Relaxed point defects in LiNb3O8 (P21/c)

Each is one defect in a periodic cell, named by the atoms that it adds and removes. Nearby atoms may have rearranged, and its site needn't be the most stable one. Unless it was free, the lattice is the bulk crystal's, which may come from another functional.

Li in place of one Nb atom (Li9Nb23O64, charge -3, atomic moments summing to 0.8 μB), loosely relaxed in r2SCAN:
96
Lattice="7.4916 -5.0249 0.0025 7.4916 5.0249 0.0025 2.9267 0 14.6363" pbc="T T T"
O 2.448 -0.474 0.589
O 9.969 -0.504 0.587
O 6.191 -2.138 0.663
O 6.172 2.879 0.678
Nb 5.276 1.261 1.081
Nb 12.792 1.265 1.105
Li 8.976 -3.812 1.24
Li 8.962 1.21 1.216
O 7.081 0.336 1.419
O 3.559 2.116 1.446
O 11.069 2.121 1.443
O 14.577 0.335 1.453
O 8.581 -2.081 2.265
O 4.735 -0.392 2.264
O 12.23 -0.392 2.277
O 8.592 2.947 2.272
Nb 6.911 -1.296 2.419
Nb 3.057 -1.337 2.541
Nb 10.55 -1.282 2.469
Nb 6.912 3.725 2.46
O 5.85 -2.898 3.129
O 9.583 0.32 3.142
O 5.847 2.112 3.13
O 2.062 0.33 3.153
O 6.889 -0.396 4.145
O 10.625 -2.162 4.154
O 14.329 -0.492 4.194
O 10.652 2.869 4.169
Nb 9.603 -3.771 4.831
Nb 5.805 1.083 4.88
O 7.925 -3.038 4.957
O 4.109 0.385 4.965
Nb 9.652 1.038 4.951
Nb 13.318 1.385 5.027
O 8.039 2.15 5.031
O 11.641 0.483 5.058
O 5.503 -2.118 5.911
O 9.201 -0.393 5.928
O 5.63 2.805 5.878
O 9.163 4.654 5.903
Li 3.709 -1.272 6.095
Li 7.456 -1.297 6.141
Li 11.211 -1.246 6.121
Nb 7.486 3.737 6.185
O 14.022 0.339 6.621
O 10.279 -3.017 6.701
O 6.372 0.714 6.684
O 10.236 2.076 6.76
O 7.636 -2.065 7.942
O 7.672 3.058 7.922
O 3.886 -0.372 8.023
O 11.4 -0.351 8.01
Nb 10.498 -3.755 8.382
Nb 10.487 1.279 8.403
Li 14.105 1.295 8.361
Li 6.673 1.334 8.531
O 8.796 -4.618 8.792
O 12.303 -2.852 8.771
O 8.785 0.432 8.782
O 12.296 2.176 8.783
Nb 8.196 -1.308 9.468
O 9.975 -2.116 9.578
O 6.262 -0.399 9.628
O 13.769 -0.435 9.606
O 9.934 2.916 9.61
Nb 12.097 -1.221 9.737
Nb 4.616 -1.217 9.751
Nb 8.249 3.837 9.793
O 7.3 -2.833 10.538
O 3.564 0.413 10.484
O 11.066 0.412 10.477
O 7.298 2.183 10.486
O 8.303 -0.364 11.446
O 12.068 -2.102 11.504
O 15.81 -0.331 11.48
O 12.056 2.916 11.506
Nb 7.43 1.145 12.086
Nb 14.861 1.345 12.199
Nb 11.018 -3.743 12.258
Nb 11.003 1.258 12.259
O 9.343 -2.964 12.379
O 5.661 0.384 12.375
O 13.188 0.389 12.379
O 9.34 2.065 12.358
O 6.839 -2.112 13.223
O 14.366 -2.135 13.192
O 3.305 -0.355 13.208
O 10.829 -0.36 13.202
Li 9.001 -1.219 13.448
Li 8.865 3.753 13.443
Nb 12.721 -1.298 13.543
Nb 5.116 -1.245 13.585
O 11.738 -2.893 13.961
O 7.96 0.5 14.028
O 11.73 2.129 13.973
O 15.459 0.497 14.06

Li in place of one Nb atom (Li9Nb23O64, charge -1, atomic moments summing to 0.9 μB), loosely relaxed in r2SCAN:
96
Lattice="7.4916 -5.0249 0.0025 7.4916 5.0249 0.0025 2.9267 0 14.6363" pbc="T T T"
O 6.153 -1.878 0.468
O 2.464 -0.468 0.612
O 9.943 -0.414 0.569
O 6.284 2.711 0.689
Nb 5.15 1.223 1.103
Li 9.323 1.364 1.139
Li 8.869 -3.811 1.155
O 6.564 -0.84 1.227
Nb 12.74 1.119 1.301
O 3.565 2.144 1.31
O 14.608 0.296 1.406
O 11.122 2.196 1.433
O 12.226 -0.475 2.157
O 8.65 -2.198 2.255
O 8.615 2.923 2.277
O 4.601 -0.228 2.41
Nb 6.932 3.686 2.397
Nb 10.235 -1.415 2.488
Nb 3.06 -1.282 2.548
Li 7.033 -1.59 2.966
O 5.814 -3.063 3.113
O 5.924 2.003 3.074
O 2.017 0.319 3.198
O 9.581 0.36 3.151
O 14.326 -0.447 4.144
O 10.66 -2.2 4.174
O 10.643 2.839 4.192
O 6.903 -0.342 4.356
Nb 9.614 -3.831 4.88
Nb 5.804 1.145 4.866
Nb 9.641 1.153 4.883
Nb 13.29 1.232 4.894
O 7.959 -2.883 5.039
O 11.621 0.438 5.048
O 8.017 2.14 5.047
O 4.111 0.428 5.067
O 5.607 -2.175 5.9
O 9.16 -0.398 5.926
O 5.652 2.833 5.862
O 9.125 4.641 5.891
Li 3.714 -1.292 6.11
Li 11.29 -1.327 6.068
Nb 7.357 -1.184 6.246
Nb 7.385 3.737 6.256
O 14.024 0.362 6.631
O 10.242 -2.988 6.734
O 6.495 0.413 6.74
O 10.245 2.026 6.733
O 7.649 -1.991 7.942
O 7.681 3.025 7.942
O 3.889 -0.365 8.004
O 11.4 -0.359 8.014
Nb 10.514 -3.746 8.393
Nb 10.485 1.267 8.403
Li 6.688 1.318 8.543
Li 14.162 1.301 8.463
O 8.785 -4.598 8.781
O 12.308 -2.842 8.766
O 8.787 0.408 8.783
O 12.303 2.177 8.766
O 9.956 -2.102 9.598
O 6.285 -0.424 9.621
O 13.797 -0.422 9.607
O 9.944 2.916 9.604
Nb 4.627 -1.218 9.726
Nb 12.128 -1.201 9.728
Nb 8.257 -1.223 9.771
Nb 8.285 3.875 9.804
O 7.322 -2.839 10.533
O 3.569 0.421 10.465
O 11.078 0.426 10.478
O 7.295 2.208 10.486
O 12.07 -2.083 11.495
O 8.323 -0.303 11.452
O 15.837 -0.319 11.5
O 12.06 2.947 11.497
Nb 11.012 -3.713 12.221
Nb 7.362 1.347 12.163
Nb 11.017 1.322 12.232
O 9.365 -2.902 12.332
Nb 14.878 1.344 12.256
O 5.679 0.434 12.363
O 13.201 0.417 12.381
O 9.343 2.091 12.358
O 6.844 -2.052 13.166
O 14.357 -2.071 13.19
O 3.331 -0.317 13.207
O 10.83 -0.307 13.198
Li 8.929 -1.12 13.252
Li 8.973 3.803 13.503
Nb 5.135 -1.201 13.577
Nb 12.629 -1.23 13.568
O 11.728 -2.859 13.955
O 7.94 0.52 14.017
O 11.764 2.166 13.959
O 15.524 0.649 14.094

Li in place of one Nb atom (Li9Nb23O64, charge +1, atomic moments summing to 0.9 μB), loosely relaxed in r2SCAN:
96
Lattice="7.4916 -5.0249 0.0025 7.4916 5.0249 0.0025 2.9267 0 14.6363" pbc="T T T"
O 6.475 -2.114 0.56
O 2.507 -0.476 0.601
O 9.869 -0.422 0.59
O 6.18 2.768 0.724
Li 8.892 -3.929 1.144
Nb 4.959 1.351 1.122
Li 9.316 1.419 1.064
O 10.809 -2.839 1.342
O 7.402 -1.395 1.25
Nb 12.778 1.14 1.256
O 14.582 0.223 1.436
O 11.166 2.183 1.418
O 8.24 -2.137 2.036
O 12.168 -0.472 2.242
O 4.778 -0.322 2.24
O 8.653 2.908 2.257
Nb 6.961 3.622 2.433
Nb 3.079 -1.242 2.522
Nb 10.379 -1.156 2.464
Li 6.254 -1.284 3.018
O 5.801 -3.076 3.113
O 2.06 0.341 3.14
O 9.49 0.398 3.139
O 5.845 2.013 3.075
O 10.438 -2.177 3.999
O 14.322 -0.452 4.149
O 10.646 2.845 4.132
O 6.907 -0.293 4.354
Nb 9.583 -3.87 4.913
Nb 5.8 1.166 4.91
Nb 9.613 1.191 4.943
Nb 13.277 1.211 4.885
O 7.948 -2.907 5.037
O 4.101 0.44 4.985
O 11.595 0.423 5.01
O 7.979 2.164 5.046
O 5.597 -2.165 5.857
O 9.151 -0.385 5.907
O 5.606 2.864 5.875
O 9.099 4.609 5.864
Li 3.76 -1.285 6.152
Li 11.27 -1.259 6.191
Nb 7.341 -1.205 6.235
Nb 7.335 3.745 6.287
O 14.004 0.379 6.643
O 10.265 -2.999 6.678
O 6.477 0.404 6.739
O 10.246 2.039 6.713
O 7.673 -1.974 7.924
O 3.897 -0.35 7.997
O 11.402 -0.342 8.02
O 7.674 3.021 7.954
Nb 10.528 -3.733 8.379
Nb 10.514 1.29 8.412
Li 14.172 1.327 8.497
Li 6.681 1.318 8.553
O 12.309 2.199 8.745
O 8.799 -4.595 8.768
O 12.305 -2.822 8.756
O 8.799 0.432 8.783
O 9.955 -2.101 9.594
O 6.304 -0.416 9.618
O 13.807 -0.417 9.62
O 9.955 2.925 9.61
Nb 4.644 -1.203 9.733
Nb 12.138 -1.19 9.743
Nb 8.281 -1.178 9.76
Nb 8.3 3.888 9.799
O 3.584 0.431 10.449
O 7.31 -2.832 10.504
O 11.089 0.44 10.472
O 7.307 2.214 10.512
O 12.084 -2.073 11.51
O 8.347 -0.308 11.473
O 15.858 -0.312 11.506
O 12.093 2.948 11.496
Nb 11.019 -3.729 12.217
Nb 7.408 1.348 12.166
Nb 11.033 1.319 12.245
Nb 14.887 1.351 12.188
O 9.364 -2.923 12.35
O 5.717 0.432 12.367
O 13.22 0.41 12.387
O 9.361 2.092 12.38
O 6.904 -2.061 13.192
O 14.382 -2.086 13.239
O 3.364 -0.319 13.207
O 10.841 -0.311 13.204
Li 8.933 -1.12 13.26
Nb 5.19 -1.206 13.547
Nb 12.653 -1.249 13.537
Li 9.022 3.814 13.507
O 11.752 -2.867 13.932
O 11.784 2.179 13.948
O 7.992 0.517 14.105
O 15.517 0.614 14.119

Li in place of one Nb atom (Li9Nb23O64, charge +3, atomic moments summing to 0.8 μB), loosely relaxed in r2SCAN:
96
Lattice="7.4916 -5.0249 0.0025 7.4916 5.0249 0.0025 2.9267 0 14.6363" pbc="T T T"
O 7.249 -2.294 0.126
O 2.501 -0.472 0.63
O 9.96 -0.388 0.572
O 6.196 2.747 0.748
O 7.576 -1.33 1.135
Nb 4.978 1.321 1.129
Li 9.302 1.414 1.068
Li 8.904 -3.947 1.323
Nb 12.682 0.936 1.301
O 10.829 -2.895 1.375
O 11.182 2.168 1.398
O 14.55 0.185 1.468
O 8.312 -2.022 2.168
O 4.826 -0.371 2.222
O 12.114 -0.592 2.257
O 8.683 2.885 2.269
Nb 6.987 3.557 2.448
Nb 3.14 -1.267 2.479
Nb 10.243 -1.253 2.501
Li 6.449 -1.393 2.815
O 5.797 -3.122 3.02
O 5.904 1.923 3.111
O 2.085 0.307 3.159
O 9.514 0.405 3.17
O 10.446 -2.2 4.057
O 10.672 2.87 4.145
O 14.324 -0.459 4.157
O 6.845 -0.458 4.336
Nb 13.32 1.218 4.815
Nb 9.577 -3.911 4.907
Nb 9.659 1.287 4.912
O 4.095 0.45 5.028
O 11.639 0.475 5.012
Nb 5.765 1.201 4.989
O 7.957 2.131 5.049
O 7.961 -2.917 5.06
O 5.663 -2.032 5.71
O 9.17 -0.356 5.877
O 5.564 2.867 5.881
O 9.101 4.582 5.893
Li 3.78 -1.274 6.156
Li 11.232 -1.23 6.177
Nb 7.477 -1.217 6.273
Nb 7.334 3.77 6.294
O 13.987 0.398 6.62
O 10.228 -2.987 6.684
O 6.522 0.392 6.701
O 10.264 2.049 6.719
O 7.647 -2.021 7.951
O 11.38 -0.357 8.042
O 3.88 -0.334 7.994
O 7.626 3.026 7.955
Nb 10.479 -3.724 8.371
Nb 10.476 1.275 8.413
Li 6.624 1.317 8.54
Li 14.152 1.29 8.495
O 12.305 2.18 8.723
O 8.763 -4.607 8.768
O 12.261 -2.836 8.803
O 8.761 0.414 8.751
O 9.918 -2.102 9.608
O 6.273 -0.412 9.615
O 13.768 -0.438 9.643
O 9.929 2.91 9.601
Nb 4.626 -1.234 9.678
Nb 8.248 -1.173 9.763
Nb 12.095 -1.192 9.764
Nb 8.27 3.884 9.809
O 3.504 0.403 10.437
O 7.299 -2.816 10.516
O 11.048 0.456 10.476
O 7.273 2.212 10.536
O 8.298 -0.29 11.481
O 15.813 -0.305 11.507
O 12.052 3 11.493
O 12.053 -2.076 11.591
Nb 11.028 -3.774 12.123
Nb 7.379 1.339 12.175
Nb 10.976 1.402 12.211
Nb 14.976 1.423 12.212
O 9.382 -2.896 12.337
O 5.615 0.52 12.427
O 13.214 0.497 12.388
O 9.293 2.148 12.393
O 6.879 -2.029 13.193
Li 9.003 -1.058 13.198
O 3.344 -0.259 13.246
O 10.838 -0.241 13.176
O 14.248 -2.124 13.296
Nb 12.709 -1.023 13.471
Nb 5.163 -1.188 13.572
Li 9.055 3.833 13.559
O 11.74 2.215 13.946
O 7.982 0.508 14.093
O 15.523 0.591 14.104
O 11.441 -2.707 14.182
